Relaxed structures from a DFT study of SiBr2 adsorbed on Si-terminated C49-TiSi2(021) (axes a < c < b)

They can include metastable forms and reference structures, such as a clean host or a free molecule. Learned potentials proposed many of the starting structures, and made any amorphous part.

A slab (Br2Si61Ti30), relaxed in rev-vdW-DF2 with the first 50 atoms held:
93
Lattice="11.7086 0 0 -1.6479 11.592 0 0 0 25" pbc="T T F"
Si 1.822 2.099 6
Si 10.859 4.418 6
Si 8.188 6.736 6
Si 5.517 9.055 6
Si 2.845 11.373 6
Si 8.806 2.053 6.371
Si 6.135 4.371 6.371
Si 3.464 6.689 6.371
Si 0.793 9.008 6.371
Si 9.83 11.326 6.371
Ti 7.108 0.096 7.026
Ti 4.437 2.414 7.026
Ti 1.766 4.732 7.026
Ti -0.906 7.051 7.026
Ti 8.132 9.369 7.026
Ti 11.299 2.226 7.299
Ti 8.627 4.544 7.299
Ti 5.956 6.863 7.299
Ti 3.285 9.181 7.299
Ti 0.614 11.499 7.299
Si 9.6 0.269 7.954
Si 6.929 2.587 7.954
Si 4.258 4.906 7.954
Si 1.586 7.224 7.954
Si -1.085 9.543 7.954
Si 4.876 0.222 8.325
Si 2.205 2.541 8.325
Si -0.466 4.859 8.325
Si 8.571 7.177 8.325
Si 5.9 9.496 8.325
Si 0.732 0.844 9.162
Si 9.77 3.162 9.162
Si 7.098 5.481 9.162
Si 4.427 7.799 9.162
Si 1.756 10.117 9.162
Si 7.717 0.797 9.533
Si 5.045 3.115 9.533
Si 2.374 5.434 9.533
Si -0.297 7.752 9.533
Si 8.74 10.07 9.533
Ti 3.347 1.158 10.188
Ti 0.676 3.477 10.188
Ti 9.713 5.795 10.188
Ti 7.042 8.114 10.188
Ti 4.371 10.432 10.188
Ti 10.209 0.97 10.46
Ti 7.538 3.289 10.46
Ti 4.866 5.607 10.46
Ti 2.195 7.926 10.46
Ti -0.476 10.244 10.46
Si 5.845 1.338 11.131
Si 3.179 3.655 11.129
Si 9.538 8.299 11.129
Si 6.868 10.611 11.131
Si 0.497 5.969 11.154
Si 1.158 1.318 11.508
Si 10.173 3.627 11.504
Si 7.508 5.968 11.508
Si 4.845 8.28 11.517
Si 2.174 10.599 11.517
Si 6.038 4.266 12.313
Si 3.377 6.584 12.322
Si 0.701 8.907 12.322
Si 9.74 11.215 12.313
Si 8.733 1.968 12.395
Si 3.926 1.821 12.802
Si 1.288 4.119 12.811
Si 10.262 6.492 12.811
Si 7.616 8.78 12.802
Si 4.952 11.102 12.791
Ti 11.283 2.154 13.301
Ti 8.558 4.519 13.301
Ti 5.912 6.802 13.343
Ti 3.244 9.134 13.339
Ti 0.56 11.447 13.343
Ti 6.459 2.044 13.592
Ti 3.793 4.358 13.615
Ti 1.138 6.708 13.603
Ti 10.146 9.006 13.615
Ti 7.481 11.318 13.591
Si -0.522 4.794 14.286
Si 4.803 0.133 14.355
Si 2.148 2.413 14.359
Si 8.452 7.103 14.358
Si 5.822 9.411 14.355
Si 6.225 4.439 14.632
Si 3.551 6.782 14.637
Si 0.872 9.107 14.638
Si 9.885 11.425 14.632
Si 8.821 2.067 14.777
Si 10.143 3.586 15.984
Br -0.125 2.533 17.395
Br 8.892 4.868 17.388

A slab (Br2Si61Ti30), relaxed in rev-vdW-DF2 with the first 50 atoms held:
93
Lattice="11.7086 0 0 -1.6479 11.592 0 0 0 25" pbc="T T F"
Si 1.822 2.099 6
Si 10.859 4.418 6
Si 8.188 6.736 6
Si 5.517 9.055 6
Si 2.845 11.373 6
Si 8.806 2.053 6.371
Si 6.135 4.371 6.371
Si 3.464 6.689 6.371
Si 0.793 9.008 6.371
Si 9.83 11.326 6.371
Ti 7.108 0.096 7.026
Ti 4.437 2.414 7.026
Ti 1.766 4.732 7.026
Ti -0.906 7.051 7.026
Ti 8.132 9.369 7.026
Ti 11.299 2.226 7.299
Ti 8.627 4.544 7.299
Ti 5.956 6.863 7.299
Ti 3.285 9.181 7.299
Ti 0.614 11.499 7.299
Si 9.6 0.269 7.954
Si 6.929 2.587 7.954
Si 4.258 4.906 7.954
Si 1.586 7.224 7.954
Si -1.085 9.543 7.954
Si 4.876 0.222 8.325
Si 2.205 2.541 8.325
Si -0.466 4.859 8.325
Si 8.571 7.177 8.325
Si 5.9 9.496 8.325
Si 0.732 0.844 9.162
Si 9.77 3.162 9.162
Si 7.098 5.481 9.162
Si 4.427 7.799 9.162
Si 1.756 10.117 9.162
Si 7.717 0.797 9.533
Si 5.045 3.115 9.533
Si 2.374 5.434 9.533
Si -0.297 7.752 9.533
Si 8.74 10.07 9.533
Ti 3.347 1.158 10.188
Ti 0.676 3.477 10.188
Ti 9.713 5.795 10.188
Ti 7.042 8.114 10.188
Ti 4.371 10.432 10.188
Ti 10.209 0.97 10.46
Ti 7.538 3.289 10.46
Ti 4.866 5.607 10.46
Ti 2.195 7.926 10.46
Ti -0.476 10.244 10.46
Si 5.844 1.334 11.137
Si 3.172 3.655 11.135
Si 0.498 5.973 11.137
Si 9.545 8.291 11.136
Si 6.865 10.617 11.136
Si 1.152 1.328 11.512
Si 10.179 3.64 11.515
Si 7.498 5.928 11.49
Si 4.814 8.258 11.49
Si 2.171 10.59 11.515
Si 8.715 1.942 12.325
Si 6.037 4.243 12.318
Si 3.351 6.575 12.318
Si 0.696 8.902 12.325
Si 9.744 11.227 12.306
Si 3.927 1.822 12.815
Si 1.252 4.144 12.815
Si 10.324 6.47 12.823
Si 7.624 8.784 12.76
Si 4.952 11.132 12.823
Ti 11.256 2.174 13.334
Ti 5.884 6.78 13.268
Ti 0.568 11.45 13.334
Ti 8.581 4.498 13.361
Ti 3.246 9.129 13.361
Ti 6.468 2.046 13.618
Ti 3.795 4.372 13.616
Ti 1.115 6.691 13.618
Ti 10.155 9.029 13.59
Ti 7.51 11.325 13.59
Si 8.398 7.035 14.31
Si 5.784 9.305 14.31
Si 4.795 0.126 14.369
Si 2.128 2.452 14.363
Si -0.55 4.765 14.369
Si 8.894 2.146 14.639
Si 6.219 4.473 14.636
Si 3.553 6.787 14.636
Si 0.873 9.107 14.639
Si 9.918 11.428 14.617
Si 7.175 8.267 15.958
Br 5.984 6.895 17.34
Br 8.289 9.551 17.459

A slab (Br2Si61Ti30), relaxed in rev-vdW-DF2 with the first 50 atoms held:
93
Lattice="11.7086 0 0 -1.6479 11.592 0 0 0 25" pbc="T T F"
Si 1.822 2.099 6
Si 10.859 4.418 6
Si 8.188 6.736 6
Si 5.517 9.055 6
Si 2.845 11.373 6
Si 8.806 2.053 6.371
Si 6.135 4.371 6.371
Si 3.464 6.689 6.371
Si 0.793 9.008 6.371
Si 9.83 11.326 6.371
Ti 7.108 0.096 7.026
Ti 4.437 2.414 7.026
Ti 1.766 4.732 7.026
Ti -0.906 7.051 7.026
Ti 8.132 9.369 7.026
Ti 11.299 2.226 7.299
Ti 8.627 4.544 7.299
Ti 5.956 6.863 7.299
Ti 3.285 9.181 7.299
Ti 0.614 11.499 7.299
Si 9.6 0.269 7.954
Si 6.929 2.587 7.954
Si 4.258 4.906 7.954
Si 1.586 7.224 7.954
Si -1.085 9.543 7.954
Si 4.876 0.222 8.325
Si 2.205 2.541 8.325
Si -0.466 4.859 8.325
Si 8.571 7.177 8.325
Si 5.9 9.496 8.325
Si 0.732 0.844 9.162
Si 9.77 3.162 9.162
Si 7.098 5.481 9.162
Si 4.427 7.799 9.162
Si 1.756 10.117 9.162
Si 7.717 0.797 9.533
Si 5.045 3.115 9.533
Si 2.374 5.434 9.533
Si -0.297 7.752 9.533
Si 8.74 10.07 9.533
Ti 3.347 1.158 10.188
Ti 0.676 3.477 10.188
Ti 9.713 5.795 10.188
Ti 7.042 8.114 10.188
Ti 4.371 10.432 10.188
Ti 10.209 0.97 10.46
Ti 7.538 3.289 10.46
Ti 4.866 5.607 10.46
Ti 2.195 7.926 10.46
Ti -0.476 10.244 10.46
Si 5.852 1.339 11.128
Si 0.491 5.983 11.138
Si 6.87 10.607 11.137
Si 3.149 3.675 11.162
Si 9.55 8.261 11.164
Si 1.125 1.256 11.473
Si 10.151 3.608 11.487
Si 7.478 5.964 11.486
Si 4.857 8.279 11.506
Si 2.173 10.594 11.497
Si 8.697 1.935 12.346
Si 5.994 4.254 12.315
Si 3.401 6.584 12.32
Si 0.694 8.912 12.313
Si 9.714 11.15 12.316
Si 3.961 1.824 12.806
Si 7.624 8.781 12.808
Si 4.959 11.105 12.804
Si 1.171 4.206 12.87
Si 10.323 6.377 12.906
Ti 11.254 2.078 13.278
Ti 8.48 4.505 13.263
Ti 3.26 9.147 13.302
Ti 0.572 11.412 13.326
Ti 5.909 6.805 13.351
Ti 6.471 2.055 13.612
Ti 1.19 6.774 13.57
Ti 10.167 8.96 13.635
Ti 7.483 11.332 13.609
Ti 3.756 4.379 13.658
Si 1.982 2.28 14.139
Si 8.451 7.068 14.345
Si 4.815 0.121 14.366
Si 5.83 9.413 14.367
Si 10.644 4.152 14.602
Si 6.21 4.46 14.625
Si 3.569 6.837 14.637
Si 0.93 9.151 14.632
Si 9.907 11.373 14.635
Si 8.941 2.232 14.682
Si -0.002 5.988 15.56
Br 2.834 3.372 16.036
Br -0.546 6.441 17.687

A slab (Br2Si61Ti30), relaxed in rev-vdW-DF2 with the first 50 atoms held:
93
Lattice="11.7086 0 0 -1.6479 11.592 0 0 0 25" pbc="T T F"
Si 1.822 2.099 6
Si 10.859 4.418 6
Si 8.188 6.736 6
Si 5.517 9.055 6
Si 2.845 11.373 6
Si 8.806 2.053 6.371
Si 6.135 4.371 6.371
Si 3.464 6.689 6.371
Si 0.793 9.008 6.371
Si 9.83 11.326 6.371
Ti 7.108 0.096 7.026
Ti 4.437 2.414 7.026
Ti 1.766 4.732 7.026
Ti -0.906 7.051 7.026
Ti 8.132 9.369 7.026
Ti 11.299 2.226 7.299
Ti 8.627 4.544 7.299
Ti 5.956 6.863 7.299
Ti 3.285 9.181 7.299
Ti 0.614 11.499 7.299
Si 9.6 0.269 7.954
Si 6.929 2.587 7.954
Si 4.258 4.906 7.954
Si 1.586 7.224 7.954
Si -1.085 9.543 7.954
Si 4.876 0.222 8.325
Si 2.205 2.541 8.325
Si -0.466 4.859 8.325
Si 8.571 7.177 8.325
Si 5.9 9.496 8.325
Si 0.732 0.844 9.162
Si 9.77 3.162 9.162
Si 7.098 5.481 9.162
Si 4.427 7.799 9.162
Si 1.756 10.117 9.162
Si 7.717 0.797 9.533
Si 5.045 3.115 9.533
Si 2.374 5.434 9.533
Si -0.297 7.752 9.533
Si 8.74 10.07 9.533
Ti 3.347 1.158 10.188
Ti 0.676 3.477 10.188
Ti 9.713 5.795 10.188
Ti 7.042 8.114 10.188
Ti 4.371 10.432 10.188
Ti 10.209 0.97 10.46
Ti 7.538 3.289 10.46
Ti 4.866 5.607 10.46
Ti 2.195 7.926 10.46
Ti -0.476 10.244 10.46
Si 5.845 1.34 11.126
Si 0.493 5.996 11.114
Si 9.534 8.293 11.136
Si 6.871 10.599 11.109
Si 3.171 3.647 11.151
Si 1.15 1.299 11.521
Si 10.193 3.654 11.514
Si 7.521 5.962 11.518
Si 4.845 8.287 11.517
Si 2.157 10.606 11.528
Si 8.735 1.959 12.322
Si 6.058 4.265 12.321
Si 3.371 6.596 12.321
Si 0.689 8.905 12.315
Si 9.749 11.234 12.38
Si 4.969 11.091 12.736
Si 3.977 1.795 12.837
Si 1.22 4.2 12.758
Si 10.285 6.465 12.8
Si 7.612 8.774 12.794
Ti 11.27 2.183 13.343
Ti 8.594 4.484 13.349
Ti 5.908 6.814 13.334
Ti 3.229 9.139 13.348
Ti 0.592 11.445 13.426
Ti 7.449 11.308 13.538
Ti 6.495 2.037 13.61
Ti 3.826 4.41 13.6
Ti 1.115 6.687 13.612
Ti 10.138 8.996 13.606
Si 4.926 0.062 14.348
Si 2.145 2.601 14.254
Si 5.798 9.414 14.339
Si -0.578 4.794 14.364
Si 8.479 7.074 14.351
Si 8.928 2.097 14.648
Si 6.24 4.461 14.634
Si 3.546 6.796 14.635
Si 0.834 9.068 14.632
Si 9.722 11.355 14.746
Si 0.686 1.621 15.815
Br 2.514 0.266 16.508
Br -0.067 2.497 17.751

A slab (Br2Si61Ti30), relaxed in rev-vdW-DF2 with the first 50 atoms held:
93
Lattice="11.7086 0 0 -1.6479 11.592 0 0 0 25" pbc="T T F"
Si 1.822 2.099 6
Si 10.859 4.418 6
Si 8.188 6.736 6
Si 5.517 9.055 6
Si 2.845 11.373 6
Si 8.806 2.053 6.371
Si 6.135 4.371 6.371
Si 3.464 6.689 6.371
Si 0.793 9.008 6.371
Si 9.83 11.326 6.371
Ti 7.108 0.096 7.026
Ti 4.437 2.414 7.026
Ti 1.766 4.732 7.026
Ti -0.906 7.051 7.026
Ti 8.132 9.369 7.026
Ti 11.299 2.226 7.299
Ti 8.627 4.544 7.299
Ti 5.956 6.863 7.299
Ti 3.285 9.181 7.299
Ti 0.614 11.499 7.299
Si 9.6 0.269 7.954
Si 6.929 2.587 7.954
Si 4.258 4.906 7.954
Si 1.586 7.224 7.954
Si -1.085 9.543 7.954
Si 4.876 0.222 8.325
Si 2.205 2.541 8.325
Si -0.466 4.859 8.325
Si 8.571 7.177 8.325
Si 5.9 9.496 8.325
Si 0.732 0.844 9.162
Si 9.77 3.162 9.162
Si 7.098 5.481 9.162
Si 4.427 7.799 9.162
Si 1.756 10.117 9.162
Si 7.717 0.797 9.533
Si 5.045 3.115 9.533
Si 2.374 5.434 9.533
Si -0.297 7.752 9.533
Si 8.74 10.07 9.533
Ti 3.347 1.158 10.188
Ti 0.676 3.477 10.188
Ti 9.713 5.795 10.188
Ti 7.042 8.114 10.188
Ti 4.371 10.432 10.188
Ti 10.209 0.97 10.46
Ti 7.538 3.289 10.46
Ti 4.866 5.607 10.46
Ti 2.195 7.926 10.46
Ti -0.476 10.244 10.46
Si 5.843 1.337 11.132
Si 3.17 3.656 11.14
Si 0.502 5.975 11.13
Si 9.54 8.29 11.141
Si 6.867 10.61 11.132
Si 1.147 1.317 11.514
Si 10.164 3.616 11.499
Si 7.509 5.958 11.514
Si 4.844 8.277 11.512
Si 2.17 10.598 11.512
Si 8.705 1.936 12.327
Si 6.033 4.261 12.322
Si 3.382 6.58 12.323
Si 0.696 8.911 12.324
Si 9.736 11.209 12.322
Si 3.932 1.818 12.798
Si 1.244 4.154 12.849
Si 10.304 6.453 12.849
Si 7.612 8.786 12.797
Si 4.95 11.099 12.802
Ti 11.253 2.15 13.334
Ti 8.559 4.488 13.333
Ti 5.904 6.805 13.343
Ti 3.242 9.131 13.334
Ti 0.564 11.44 13.344
Ti 6.461 2.045 13.611
Ti 3.786 4.362 13.619
Ti 1.15 6.721 13.605
Ti 10.151 8.998 13.62
Ti 7.481 11.321 13.611
Si 2.137 2.412 14.348
Si 8.451 7.092 14.345
Si 4.801 0.13 14.364
Si 11.039 4.625 14.361
Si 5.819 9.409 14.364
Si 8.884 2.142 14.645
Si 6.212 4.454 14.637
Si 3.548 6.805 14.641
Si 0.896 9.106 14.642
Si 9.902 11.413 14.638
Si 0.517 6 15.972
Br 1.691 4.66 17.372
Br -0.988 6.975 17.359
